Relaxed point defects in ScZn3N3 (P63/mmc)

Each is one defect in a periodic cell, named by the atoms that it adds and removes. Nearby atoms may have rearranged, and its site needn't be the most stable one. Unless it was free, the lattice is the bulk crystal's, which may come from another functional.

One interstitial N atom (N55Sc18Zn54, charge -2, atomic moments summing to 0.8 μB), relaxed in r2SCAN:
127
Lattice="9.9057 0 0 4.9529 8.5786 0 0 0 16.8888" pbc="T T T"
Sc 6.59 5.753 0.01
Sc 8.215 8.566 -0.001
Sc 9.761 0.075 0.181
N 7.97 1.114 0.876
N 1.818 1.029 1.167
N 4.944 0.952 1.221
N 3.31 3.805 1.23
N 6.602 3.819 1.212
N 4.963 6.485 1.158
N 8.256 6.669 1.249
N 9.912 3.825 1.251
N 11.547 6.658 1.257
Zn 6.608 1.897 2.114
N 9.41 0.287 2.241
Zn 3.364 1.913 2.171
Zn 4.976 4.707 2.171
Zn 8.247 4.772 2.167
Zn 11.562 4.762 2.171
Zn 9.896 7.634 2.165
Zn 6.392 7.752 2.212
Zn 10.121 2.095 2.28
Zn 13.161 7.336 2.284
Zn 8.436 0.843 3.991
Zn 8.209 6.695 4.148
Zn 5.03 0.961 4.195
N 6.735 1.825 4.172
N 3.364 1.898 4.235
Zn 6.636 3.736 4.194
Zn 3.305 3.812 4.223
N 4.992 4.714 4.233
N 8.233 4.79 4.227
N 11.563 4.76 4.227
N 9.868 7.629 4.227
Zn 1.681 0.983 4.279
Zn 9.884 3.859 4.295
Zn 4.947 6.633 4.282
Zn 11.5 6.666 4.293
N 6.574 7.644 4.26
N 9.972 1.981 4.408
N 13.174 7.521 4.407
Zn 6.7 1.851 6.207
Zn 3.329 1.898 6.268
Zn 9.906 1.908 6.335
Zn 4.972 4.745 6.266
Zn 8.241 4.781 6.266
Zn 11.57 4.76 6.276
Zn 6.605 7.626 6.279
Zn 9.886 7.629 6.266
Zn 13.206 7.623 6.337
N 1.673 0.943 7.241
N 4.978 0.947 7.19
N 3.311 3.806 7.202
N 6.617 3.79 7.192
N 9.91 3.828 7.242
N 4.973 6.651 7.239
N 8.256 6.67 7.207
N 11.541 6.657 7.241
N 8.267 0.944 7.257
Sc 4.984 2.839 8.425
Sc 1.669 2.855 8.459
Sc 8.263 2.864 8.458
Sc 3.316 5.711 8.461
Sc 6.615 5.72 8.457
Sc 9.92 5.71 8.45
Sc 4.96 8.574 8.473
Sc 8.26 8.575 8.456
Sc 11.557 8.571 8.457
N 3.318 1.904 9.686
N 6.614 1.906 9.689
N 9.921 1.905 9.703
N 4.969 4.76 9.683
N 8.264 4.763 9.7
N 11.577 4.76 9.705
N 6.62 7.622 9.702
N 9.917 7.627 9.699
N 13.22 7.621 9.705
Zn 1.662 0.951 10.635
Zn 4.961 0.958 10.623
Zn 8.254 0.956 10.637
Zn 3.329 3.799 10.62
Zn 6.607 3.806 10.624
Zn 9.914 3.807 10.626
Zn 4.962 6.666 10.635
Zn 8.267 6.666 10.626
Zn 11.566 6.669 10.627
N 4.953 0.952 12.627
N 3.306 3.813 12.634
N 6.607 3.816 12.628
N 9.909 3.814 12.648
N 8.256 6.674 12.642
N 11.559 6.672 12.649
N 1.652 0.954 12.653
N 8.257 0.954 12.655
Zn 3.301 1.905 12.689
Zn 6.604 1.907 12.732
Zn 9.907 1.906 12.686
Zn 4.955 4.769 12.69
Zn 8.258 4.767 12.675
Zn 11.558 4.766 12.661
N 4.955 6.675 12.655
Zn 6.607 7.625 12.678
Zn 9.906 7.624 12.672
Zn 13.209 7.625 12.689
Zn 1.607 0.919 14.723
Zn 4.913 0.941 14.677
Zn 8.266 0.952 14.722
Zn 3.3 3.814 14.676
Zn 9.916 3.815 14.701
Zn 6.594 3.856 14.678
Zn 4.967 6.731 14.725
Zn 8.248 6.675 14.701
Zn 11.559 6.66 14.699
N 6.548 1.942 15.495
N 3.301 1.916 15.57
N 9.915 1.924 15.606
N 4.947 4.771 15.571
N 8.273 4.794 15.577
N 11.562 4.768 15.6
N 6.614 7.627 15.618
N 9.892 7.606 15.58
N 13.199 7.619 15.606
Sc 1.69 2.828 16.849
Sc 4.958 2.849 16.836
Sc 8.228 2.893 16.829
Sc 3.343 5.694 16.847
Sc 11.516 8.57 16.82
Sc 9.905 5.718 16.867

One interstitial Zn atom (N54Sc18Zn55, charge +2), relaxed in r2SCAN:
127
Lattice="9.9057 0 0 4.9529 8.5786 0 0 0 16.8888" pbc="T T T"
Sc 0.004 0.001 -0.001
N 4.963 0.944 1.237
N 8.226 0.948 1.237
N 1.672 0.967 1.191
N 3.299 3.823 1.238
N 6.598 3.806 1.212
N 9.889 3.841 1.219
N 4.936 6.647 1.237
N 8.274 6.64 1.219
N 11.552 6.667 1.235
Zn 3.454 1.993 2.109
Zn 6.588 1.914 2.16
Zn 9.564 2.126 2.157
Zn 4.953 4.745 2.158
Zn 8.245 4.758 2.161
Zn 11.544 4.778 2.171
Zn 6.625 7.212 2.156
Zn 9.911 7.608 2.17
Zn 13.193 7.617 2.177
Zn 1.469 0.837 3.094
Zn 4.951 0.944 4.165
Zn 8.26 0.948 4.237
N 3.235 1.868 4.192
N 6.604 1.904 4.217
N 9.989 1.854 4.21
Zn 3.293 3.816 4.164
Zn 6.602 3.811 4.216
Zn 9.911 3.806 4.244
N 4.952 4.766 4.216
N 8.253 4.764 4.217
N 11.552 4.762 4.213
Zn 4.951 6.678 4.235
Zn 8.254 6.679 4.244
Zn 11.557 6.672 4.214
N 9.902 7.622 4.211
N 13.208 7.624 4.217
N 6.602 7.719 4.212
Zn 1.793 1.045 5.293
Zn 3.713 2.143 6.224
Zn 9.909 7.62 6.25
Zn 6.613 1.914 6.274
Zn 9.684 1.989 6.317
Zn 4.965 4.771 6.273
Zn 8.231 4.752 6.274
Zn 11.555 4.77 6.252
Zn 6.567 7.396 6.314
Zn 13.178 7.607 6.264
N 1.577 0.91 7.206
N 4.965 0.943 7.187
N 8.212 0.935 7.195
N 3.304 3.828 7.191
N 6.59 3.805 7.216
N 9.885 3.811 7.181
N 4.918 6.643 7.194
N 8.245 6.655 7.179
N 11.535 6.659 7.19
Sc 3.294 0 8.423
Sc 1.648 2.854 8.424
Sc 9.899 5.716 8.437
Sc 13.193 5.717 8.444
Sc 11.545 8.569 8.445
Sc 4.98 2.871 8.538
Sc 8.222 2.871 8.508
Sc 6.599 5.691 8.505
Sc 14.832 8.562 8.458
N 3.289 1.899 9.666
N 6.597 1.906 9.71
N 9.9 1.902 9.675
N 4.95 4.76 9.706
N 8.243 4.761 9.698
N 11.55 4.756 9.668
N 6.596 7.625 9.676
N 9.892 7.626 9.668
N 13.194 7.62 9.684
Zn 1.643 0.949 10.622
Zn 4.929 0.932 10.627
Zn 8.252 0.943 10.632
Zn 3.273 3.803 10.627
Zn 9.916 3.807 10.62
Zn 4.942 6.673 10.63
Zn 8.255 6.685 10.62
Zn 11.546 6.667 10.619
Zn 6.602 3.811 10.667
N 4.954 0.952 12.649
N 3.302 3.812 12.649
N 9.908 3.812 12.644
N 8.255 6.674 12.644
N 1.654 0.954 12.651
N 8.259 0.953 12.655
Zn 3.303 1.906 12.658
Zn 6.606 1.9 12.658
Zn 9.909 1.905 12.653
N 6.605 3.812 12.657
Zn 4.949 4.769 12.658
Zn 8.259 4.767 12.656
Zn 11.557 4.767 12.655
N 4.954 6.675 12.654
N 11.557 6.672 12.651
Zn 6.604 7.627 12.654
Zn 9.907 7.624 12.655
Zn 13.206 7.624 12.65
Zn 6.591 3.803 14.65
Zn 4.943 0.942 14.675
Zn 8.268 0.935 14.68
Zn 1.648 0.951 14.682
Zn 3.29 3.809 14.676
Zn 9.916 3.809 14.667
Zn 4.943 6.694 14.679
Zn 8.258 6.683 14.666
Zn 11.554 6.67 14.684
N 3.302 1.906 15.626
N 6.602 1.905 15.608
N 9.908 1.907 15.631
N 4.953 4.767 15.606
N 8.249 4.763 15.597
N 11.555 4.764 15.625
N 6.605 7.626 15.631
N 9.902 7.625 15.626
N 13.211 7.628 15.639
Sc 4.963 2.867 16.818
Sc 8.22 2.872 16.779
Sc 6.598 5.68 16.779
Sc 11.552 2.865 16.865
Sc 9.911 5.721 16.863
Sc 13.194 5.717 16.87
Sc 8.254 8.569 16.866
Sc 11.548 8.564 16.869

One interstitial Zn atom (N54Sc18Zn55, charge +1, atomic moments summing to 0.7 μB), loosely relaxed in r2SCAN:
127
Lattice="9.9057 0 0 4.9529 8.5786 0 0 0 16.8888" pbc="T T T"
Sc 0.011 0.004 -0.001
N 4.967 0.94 1.216
N 8.224 0.944 1.218
N 1.669 0.963 1.165
N 3.299 3.829 1.218
N 6.596 3.805 1.197
N 9.889 3.841 1.207
N 4.932 6.647 1.221
N 8.273 6.64 1.209
N 11.55 6.666 1.229
Zn 3.477 2.006 2.109
Zn 6.588 1.915 2.161
Zn 9.563 2.12 2.161
Zn 4.954 4.744 2.161
Zn 8.241 4.755 2.164
Zn 11.546 4.773 2.172
Zn 6.62 7.22 2.161
Zn 9.908 7.611 2.171
Zn 13.195 7.617 2.176
Zn 1.509 0.869 3.097
Zn 4.947 0.948 4.173
Zn 8.265 0.95 4.23
N 3.231 1.865 4.186
N 6.607 1.902 4.217
N 9.994 1.854 4.215
Zn 3.295 3.811 4.173
Zn 6.601 3.811 4.22
Zn 9.911 3.802 4.239
N 4.952 4.771 4.216
N 8.255 4.766 4.22
N 11.553 4.764 4.213
Zn 4.956 6.683 4.23
Zn 8.249 6.682 4.24
Zn 11.555 6.671 4.216
N 9.903 7.623 4.212
N 13.207 7.624 4.217
N 6.603 7.73 4.215
Zn 1.782 1.042 5.308
Zn 3.722 2.148 6.221
Zn 6.608 1.914 6.275
Zn 9.669 1.999 6.304
Zn 4.963 4.765 6.273
Zn 8.232 4.751 6.276
Zn 11.555 4.767 6.252
Zn 6.569 7.384 6.302
Zn 9.908 7.621 6.251
Zn 13.186 7.611 6.263
N 1.581 0.911 7.239
N 4.966 0.936 7.211
N 8.211 0.936 7.213
N 3.298 3.83 7.214
N 6.593 3.806 7.233
N 9.888 3.814 7.197
N 4.921 6.642 7.209
N 8.248 6.655 7.194
N 11.54 6.661 7.195
Sc 3.287 0.005 8.425
Sc 1.649 2.843 8.426
Sc 9.899 5.716 8.438
Sc 13.194 5.715 8.448
Sc 11.544 8.569 8.449
Sc 4.974 2.866 8.543
Sc 8.227 2.87 8.515
Sc 6.601 5.694 8.511
Sc 14.839 8.566 8.459
N 3.292 1.9 9.682
N 6.596 1.908 9.719
N 9.895 1.901 9.69
N 4.952 4.756 9.714
N 8.246 4.761 9.709
N 11.548 4.757 9.683
N 6.594 7.619 9.692
N 9.893 7.622 9.684
N 13.192 7.617 9.699
Zn 1.641 0.947 10.62
Zn 4.929 0.928 10.626
Zn 8.25 0.94 10.63
Zn 3.27 3.804 10.626
Zn 9.917 3.806 10.621
Zn 4.939 6.672 10.628
Zn 8.255 6.685 10.62
Zn 11.543 6.664 10.62
Zn 6.605 3.812 10.666
N 4.953 0.953 12.649
N 3.302 3.812 12.649
N 9.908 3.813 12.646
N 8.256 6.674 12.645
N 11.558 6.673 12.65
Zn 13.206 7.625 12.647
N 1.652 0.954 12.651
N 8.258 0.953 12.654
Zn 3.302 1.906 12.657
Zn 6.605 1.901 12.655
Zn 9.908 1.907 12.651
N 6.604 3.813 12.656
Zn 4.949 4.769 12.655
Zn 8.259 4.768 12.655
Zn 11.557 4.768 12.654
N 4.954 6.674 12.653
Zn 6.605 7.627 12.651
Zn 9.908 7.624 12.654
Zn 6.59 3.803 14.646
Zn 1.646 0.949 14.683
Zn 4.942 0.941 14.676
Zn 8.267 0.933 14.678
Zn 3.288 3.808 14.676
Zn 9.915 3.81 14.668
Zn 4.942 6.692 14.677
Zn 8.258 6.681 14.667
Zn 11.554 6.67 14.681
N 3.301 1.905 15.613
N 6.602 1.907 15.598
N 9.903 1.907 15.618
N 4.954 4.765 15.596
N 8.245 4.761 15.588
N 11.554 4.765 15.61
N 6.604 7.621 15.616
N 9.902 7.622 15.61
N 13.208 7.624 15.621
Sc 4.959 2.864 16.806
Sc 8.22 2.869 16.776
Sc 6.595 5.683 16.776
Sc 11.55 2.859 16.865
Sc 9.906 5.718 16.859
Sc 13.195 5.719 16.864
Sc 8.249 8.57 16.865
Sc 11.551 8.563 16.863

One interstitial Sc atom (N54Sc19Zn54, charge +3), loosely relaxed in r2SCAN:
127
Lattice="9.9057 0 0 4.9529 8.5786 0 0 0 16.8888" pbc="T T T"
Sc 4.961 2.869 0.063
N 4.96 0.945 1.239
N 3.297 3.82 1.242
N 6.619 3.82 1.242
N 9.913 3.901 1.174
N 8.34 6.629 1.172
N 11.487 6.629 1.173
N 1.586 0.912 1.357
N 8.332 0.911 1.354
N 4.958 6.76 1.358
Zn 9.913 2.23 2.09
Zn 6.9 7.472 2.088
Zn 12.928 7.466 2.094
Zn 3.24 1.871 2.192
Zn 6.681 1.876 2.192
Zn 8.264 4.77 2.165
Zn 11.562 4.77 2.171
Zn 4.964 4.85 2.193
Zn 9.915 7.629 2.169
Sc 4.96 8.57 3.093
Zn 4.961 0.945 4.166
N 9.916 1.817 4.157
N 3.347 1.931 4.229
N 6.575 1.931 4.227
Zn 3.3 3.823 4.167
Zn 6.623 3.824 4.164
N 4.961 4.729 4.226
N 8.274 4.77 4.211
N 11.556 4.772 4.221
N 9.914 7.619 4.22
N 6.541 7.672 4.158
N 13.287 7.669 4.151
Zn 9.916 3.787 4.268
Zn 8.245 6.683 4.268
Zn 11.582 6.684 4.283
Zn 1.778 1.024 4.67
Zn 8.144 1.023 4.675
Zn 4.96 6.538 4.693
Zn 3.442 1.986 6.296
Zn 6.483 1.984 6.295
Zn 9.915 1.976 6.348
Zn 4.962 4.612 6.294
Zn 8.254 4.763 6.259
Zn 11.576 4.763 6.266
Zn 6.675 7.6 6.349
Zn 9.916 7.643 6.265
Zn 13.157 7.6 6.355
N 1.672 0.964 7.086
N 8.247 0.964 7.083
N 4.96 6.657 7.074
N 4.96 0.95 7.221
N 3.306 3.817 7.224
N 6.613 3.816 7.221
N 9.911 3.827 7.178
N 8.274 6.666 7.175
N 11.554 6.669 7.18
Sc 9.919 5.727 8.428
Sc 0.012 0.005 8.453
Sc 3.338 0.013 8.46
Sc 6.587 0.014 8.462
Sc 1.681 2.881 8.459
Sc 4.965 2.861 8.537
Sc 8.248 2.884 8.459
Sc 3.305 5.701 8.459
Sc 6.626 5.703 8.456
N 9.917 1.901 9.645
N 6.605 7.638 9.646
N 13.228 7.638 9.646
N 3.309 1.91 9.689
N 6.623 1.909 9.689
N 4.966 4.779 9.684
N 8.262 4.77 9.668
N 11.573 4.77 9.67
N 9.916 7.637 9.671
Zn 4.963 0.946 10.646
Zn 1.655 0.955 10.619
Zn 8.271 0.953 10.619
Zn 3.301 3.824 10.645
Zn 6.622 3.823 10.642
Zn 9.914 3.819 10.616
Zn 4.96 6.684 10.616
Zn 8.264 6.675 10.615
Zn 11.563 6.675 10.615
N 1.654 0.955 12.643
N 8.261 0.954 12.644
Zn 3.301 1.906 12.648
Zn 6.611 1.907 12.645
Zn 9.908 1.908 12.64
N 9.91 3.814 12.634
Zn 4.957 4.772 12.644
N 4.956 6.677 12.642
N 8.258 6.675 12.633
N 11.559 6.674 12.632
Zn 6.606 7.626 12.639
Zn 13.208 7.626 12.638
N 4.958 0.959 12.654
N 3.309 3.815 12.654
N 6.608 3.815 12.651
Zn 8.258 4.768 12.662
Zn 11.559 4.767 12.663
Zn 9.907 7.628 12.663
Zn 8.281 0.945 14.667
Zn 1.649 0.951 14.667
Zn 4.968 1 14.668
Zn 3.347 3.803 14.67
Zn 6.588 3.803 14.666
Zn 9.916 3.806 14.658
Zn 4.959 6.698 14.666
Zn 8.254 6.683 14.656
Zn 11.575 6.685 14.655
N 3.309 1.91 15.64
N 6.627 1.911 15.642
N 9.92 1.913 15.631
N 4.969 4.785 15.641
N 8.25 4.764 15.597
N 11.589 4.765 15.595
N 6.617 7.632 15.63
N 13.218 7.631 15.632
N 9.919 7.655 15.595
Sc 3.352 0.018 16.811
Sc 6.584 0.016 16.817
Sc 1.689 2.893 16.813
Sc 8.245 2.888 16.813
Sc 3.305 5.692 16.818
Sc 6.622 5.697 16.816
Sc 9.919 5.726 16.831
Sc 0.014 0.005 16.858

One interstitial Sc atom (N54Sc19Zn54, charge +2, atomic moments summing to 0.7 μB), loosely relaxed in r2SCAN:
127
Lattice="9.9057 0 0 4.9529 8.5786 0 0 0 16.8888" pbc="T T T"
Sc 4.962 2.869 0.06
N 8.343 6.629 1.15
N 4.96 0.944 1.226
N 3.297 3.823 1.228
N 6.62 3.821 1.227
N 9.913 3.904 1.15
N 11.479 6.627 1.155
N 1.595 0.918 1.318
N 8.325 0.908 1.329
N 4.951 6.758 1.336
Zn 9.919 2.249 2.094
Zn 6.918 7.468 2.094
Zn 12.908 7.456 2.096
Zn 3.238 1.871 2.189
Zn 6.685 1.871 2.191
Zn 8.269 4.773 2.166
Zn 11.559 4.772 2.17
Zn 4.962 4.858 2.193
Zn 9.913 7.626 2.168
Sc 4.956 8.571 3.053
N 9.92 1.817 4.123
N 6.539 7.677 4.123
N 13.293 7.674 4.134
Zn 4.961 0.943 4.165
N 3.346 1.931 4.226
N 6.58 1.929 4.226
Zn 3.299 3.824 4.165
Zn 6.624 3.825 4.161
N 4.961 4.734 4.226
N 8.277 4.773 4.213
N 11.554 4.774 4.223
N 9.914 7.617 4.222
Zn 9.915 3.782 4.29
Zn 8.237 6.687 4.292
Zn 11.587 6.688 4.295
Zn 1.77 1.02 4.66
Zn 8.158 1.028 4.675
Zn 4.969 6.549 4.689
Zn 3.431 1.979 6.296
Zn 6.489 1.98 6.296
Zn 9.921 1.969 6.35
Zn 4.96 4.62 6.295
Zn 8.252 4.761 6.264
Zn 11.579 4.76 6.271
Zn 9.916 7.646 6.269
Zn 6.669 7.606 6.35
Zn 13.168 7.604 6.353
N 1.672 0.964 7.135
N 8.248 0.965 7.126
N 4.962 6.655 7.123
N 4.96 0.951 7.229
N 3.308 3.815 7.232
N 6.613 3.816 7.229
N 9.913 3.827 7.197
N 8.274 6.667 7.194
N 11.556 6.669 7.194
Sc 9.915 5.725 8.434
Sc 0.017 0.007 8.465
Sc 3.334 0.014 8.469
Sc 6.597 0.015 8.467
Sc 1.68 2.878 8.469
Sc 4.965 2.86 8.542
Sc 8.249 2.88 8.466
Sc 3.311 5.707 8.465
Sc 6.621 5.706 8.464
N 3.313 1.912 9.702
N 6.62 1.91 9.702
N 9.917 1.903 9.666
N 4.965 4.773 9.699
N 8.26 4.768 9.688
N 11.572 4.769 9.686
N 6.608 7.636 9.667
N 9.916 7.638 9.686
N 13.224 7.635 9.666
Zn 4.964 0.946 10.646
Zn 1.657 0.956 10.618
Zn 8.27 0.954 10.619
Zn 3.301 3.824 10.646
Zn 6.622 3.821 10.645
Zn 9.913 3.819 10.618
Zn 4.96 6.682 10.616
Zn 8.266 6.674 10.616
Zn 11.56 6.674 10.616
N 1.653 0.955 12.641
N 8.26 0.954 12.643
Zn 3.301 1.906 12.646
Zn 6.61 1.906 12.644
Zn 9.907 1.908 12.636
N 9.909 3.814 12.636
Zn 4.956 4.77 12.643
N 4.956 6.676 12.641
N 8.257 6.675 12.634
N 11.559 6.674 12.633
Zn 6.606 7.626 12.635
Zn 13.207 7.625 12.634
N 4.957 0.958 12.657
N 3.308 3.814 12.658
N 6.606 3.814 12.658
Zn 8.257 4.767 12.661
Zn 11.559 4.766 12.662
Zn 9.907 7.627 12.662
Zn 1.645 0.949 14.663
Zn 8.281 0.945 14.665
Zn 4.966 0.999 14.669
Zn 3.347 3.8 14.67
Zn 6.584 3.801 14.67
Zn 9.915 3.806 14.656
Zn 4.959 6.698 14.664
Zn 8.254 6.683 14.654
Zn 11.576 6.684 14.653
N 3.306 1.908 15.627
N 6.626 1.91 15.634
N 9.919 1.913 15.614
N 4.967 4.784 15.633
N 8.247 4.763 15.587
N 11.591 4.762 15.582
N 6.617 7.632 15.611
N 13.217 7.631 15.613
N 9.919 7.657 15.58
Sc 3.342 0.02 16.806
Sc 6.586 0.017 16.809
Sc 1.69 2.884 16.808
Sc 8.248 2.885 16.807
Sc 3.309 5.696 16.809
Sc 6.621 5.703 16.808
Sc 9.922 5.728 16.817
Sc 0.01 0.002 16.858

N in place of one Zn atom (N55Sc18Zn53, charge +1), loosely relaxed in r2SCAN:
126
Lattice="9.9057 0 0 4.9529 8.5786 0 0 0 16.8888" pbc="T T T"
Sc 0.002 0.003 0.032
Sc 8.26 2.862 0.03
Sc 11.557 2.861 0.031
N 4.952 0.955 1.228
N 3.306 3.816 1.233
N 6.596 3.813 1.231
N 4.949 6.665 1.232
N 8.252 6.672 1.228
N 11.556 6.672 1.23
N 1.656 0.95 1.254
N 8.246 0.949 1.251
N 9.905 3.82 1.254
Zn 3.309 1.904 2.183
Zn 6.597 1.903 2.183
Zn 9.906 1.907 2.195
Zn 4.953 4.767 2.182
Zn 8.254 4.775 2.182
Zn 11.557 4.776 2.184
Zn 6.61 7.622 2.182
Zn 9.906 7.627 2.177
Zn 13.201 7.622 2.184
Zn 1.653 0.953 4.222
Zn 4.954 0.953 4.222
Zn 8.255 0.953 4.222
N 3.303 1.907 4.218
N 6.603 1.906 4.218
N 9.906 1.906 4.22
Zn 3.303 3.813 4.223
Zn 6.605 3.813 4.222
Zn 9.907 3.814 4.222
N 4.953 4.766 4.216
N 8.254 4.766 4.217
N 11.558 4.766 4.218
Zn 4.954 6.673 4.222
Zn 8.257 6.673 4.222
Zn 11.557 6.673 4.223
N 6.604 7.624 4.217
N 9.906 7.625 4.217
N 13.208 7.624 4.218
Zn 3.307 1.901 6.258
Zn 6.598 1.902 6.258
Zn 9.905 1.907 6.25
Zn 4.954 4.767 6.256
Zn 8.255 4.774 6.257
Zn 11.554 4.774 6.258
Zn 6.611 7.623 6.257
Zn 9.906 7.626 6.266
Zn 13.2 7.624 6.258
N 1.652 0.95 7.187
N 8.247 0.949 7.187
N 4.952 0.953 7.205
N 3.305 3.814 7.198
N 6.598 3.814 7.199
N 9.902 3.816 7.187
N 4.951 6.667 7.198
N 8.252 6.671 7.204
N 11.555 6.671 7.206
Sc 9.904 0 8.416
Sc 1.654 2.863 8.413
Sc 4.953 2.858 8.442
Sc 8.255 2.86 8.417
Sc 3.302 5.72 8.443
Sc 6.602 5.72 8.444
Sc 3.301 0.001 8.453
Sc 6.604 0.002 8.456
Sc 9.903 5.719 8.455
N 9.911 1.912 9.614
N 3.292 1.907 9.714
N 6.621 1.907 9.717
N 4.957 4.77 9.694
N 8.267 4.76 9.715
N 11.551 4.761 9.716
N 6.605 7.643 9.714
N 9.908 7.63 9.709
N 13.213 7.642 9.717
Zn 1.578 0.998 10.592
Zn 4.953 0.967 10.619
Zn 8.331 0.998 10.595
Zn 9.908 3.729 10.594
Zn 3.305 3.814 10.617
Zn 6.604 3.814 10.619
Zn 4.955 6.674 10.616
Zn 8.246 6.669 10.618
Zn 11.566 6.669 10.619
N 1.268 1.182 12.618
N 8.644 1.18 12.628
N 9.911 3.363 12.623
N 4.955 0.979 12.663
Zn 3.208 1.897 12.668
Zn 6.697 1.898 12.665
N 3.292 3.808 12.666
N 6.617 3.81 12.667
Zn 8.312 4.69 12.667
Zn 11.502 4.692 12.667
Zn 4.952 4.766 12.664
N 4.956 6.687 12.665
N 8.238 6.662 12.666
N 11.578 6.664 12.665
Zn 9.907 7.627 12.658
Zn 6.568 7.713 12.667
Zn 13.246 7.714 12.665
N 9.911 1.907 12.958
Zn 1.594 0.993 14.747
Zn 4.955 0.962 14.709
Zn 8.32 0.994 14.743
Zn 9.911 3.746 14.744
Zn 3.305 3.817 14.712
Zn 6.605 3.817 14.711
Zn 4.955 6.675 14.709
Zn 8.252 6.672 14.71
Zn 11.563 6.673 14.711
N 3.29 1.905 15.601
N 6.625 1.904 15.603
N 4.957 4.773 15.634
N 8.274 4.761 15.605
N 11.547 4.761 15.604
N 6.607 7.648 15.604
N 9.909 7.631 15.625
N 13.214 7.65 15.603
N 9.912 1.912 15.75
Sc 3.307 0.001 16.88
Sc 4.952 2.865 16.881
Sc 3.303 5.72 16.882
Sc 6.603 5.72 16.881
Sc 9.907 5.725 16.879
Sc 11.551 8.576 16.879

N in place of one Zn atom (N55Sc18Zn53, charge -1, atomic moments summing to 1.5 μB), loosely relaxed in r2SCAN:
126
Lattice="9.9057 0 0 4.9529 8.5786 0 0 0 16.8888" pbc="T T T"
Sc 4.984 2.844 0.012
Sc 9.917 0.052 0.118
Sc 8.227 2.754 0.066
N 10.205 3.879 1.137
N 1.764 0.891 1.159
N 4.962 0.912 1.241
N 8.161 0.871 1.165
N 3.342 3.786 1.232
N 6.532 3.803 1.24
N 8.276 6.62 1.234
N 11.57 6.641 1.225
N 4.962 6.667 1.251
N 9.303 3.482 1.949
Zn 3.312 1.859 2.178
Zn 6.609 1.86 2.183
Zn 4.93 4.763 2.186
Zn 11.788 4.85 2.206
Zn 9.914 7.582 2.189
Zn 13.204 7.637 2.169
Zn 6.623 7.656 2.174
Zn 7.883 4.938 2.315
Zn 9.812 3.746 4.039
Zn 1.542 1.02 4.065
Zn 8.352 0.978 4.07
Zn 4.95 0.95 4.221
N 3.278 1.868 4.212
N 6.626 1.858 4.215
N 4.916 4.745 4.234
N 11.495 4.742 4.186
Zn 4.953 6.663 4.216
Zn 11.556 6.662 4.244
N 9.903 7.617 4.227
N 13.2 7.627 4.208
N 6.579 7.665 4.21
Zn 3.258 3.778 4.262
Zn 6.566 3.758 4.304
N 8.184 4.802 4.3
Zn 8.232 6.716 4.305
N 9.889 1.928 4.471
Zn 3.261 1.855 6.245
Zn 11.491 4.722 6.223
Zn 6.574 7.675 6.25
Zn 13.204 7.655 6.24
Zn 6.643 1.85 6.253
Zn 8.261 4.747 6.281
Zn 4.934 4.767 6.271
Zn 9.91 7.62 6.276
Zn 9.9 1.909 6.361
N 4.948 0.94 7.197
N 3.278 3.793 7.184
N 6.591 3.789 7.205
N 4.944 6.672 7.195
N 8.24 6.674 7.211
N 11.551 6.656 7.191
N 1.659 0.935 7.263
N 8.233 0.928 7.261
N 9.893 3.823 7.265
Sc 4.951 2.848 8.423
Sc 6.596 5.714 8.436
Sc 13.192 5.708 8.421
Sc 1.653 2.852 8.461
Sc 8.244 2.851 8.468
Sc 9.902 5.704 8.451
Sc 8.248 8.567 8.455
Sc 11.558 8.571 8.459
Sc 14.849 8.574 8.467
N 3.308 1.904 9.707
N 6.598 1.904 9.711
N 9.904 1.903 9.726
N 4.952 4.76 9.685
N 8.251 4.761 9.709
N 11.564 4.762 9.704
N 6.601 7.615 9.708
N 9.908 7.621 9.709
N 13.207 7.616 9.703
Zn 1.655 0.948 10.631
Zn 8.25 0.947 10.636
Zn 4.95 0.952 10.628
Zn 3.317 3.81 10.624
Zn 6.589 3.812 10.629
Zn 9.91 3.809 10.636
Zn 4.943 6.651 10.622
Zn 8.254 6.662 10.619
Zn 11.561 6.661 10.618
N 11.56 6.673 12.64
Zn 6.603 7.624 12.648
N 1.652 0.954 12.673
N 4.957 0.954 12.668
N 8.259 0.954 12.676
Zn 3.302 1.906 12.676
Zn 6.606 1.907 12.671
Zn 9.907 1.909 12.667
N 3.307 3.812 12.658
N 6.608 3.813 12.67
N 9.908 3.813 12.678
Zn 4.956 4.767 12.696
Zn 8.257 4.766 12.667
Zn 11.558 4.765 12.67
N 4.955 6.672 12.658
N 8.257 6.673 12.651
Zn 9.907 7.627 12.658
Zn 13.211 7.625 12.659
Zn 1.644 0.893 14.711
Zn 4.975 0.939 14.706
Zn 8.288 0.925 14.718
Zn 3.323 3.801 14.699
Zn 6.648 3.79 14.715
Zn 9.928 3.775 14.735
Zn 4.967 6.704 14.706
Zn 8.261 6.658 14.677
Zn 11.594 6.658 14.663
N 3.338 1.881 15.605
N 6.63 1.897 15.637
N 4.977 4.758 15.615
N 11.595 4.759 15.604
N 6.63 7.595 15.616
N 9.927 7.589 15.59
N 13.226 7.602 15.61
N 9.925 1.887 15.677
N 8.286 4.746 15.654
Sc 3.328 5.724 16.832
Sc 6.603 5.713 16.837
Sc 9.941 5.761 16.798
Sc 1.759 2.739 16.871
Sc 8.271 8.542 16.887
Sc 11.574 8.552 16.877
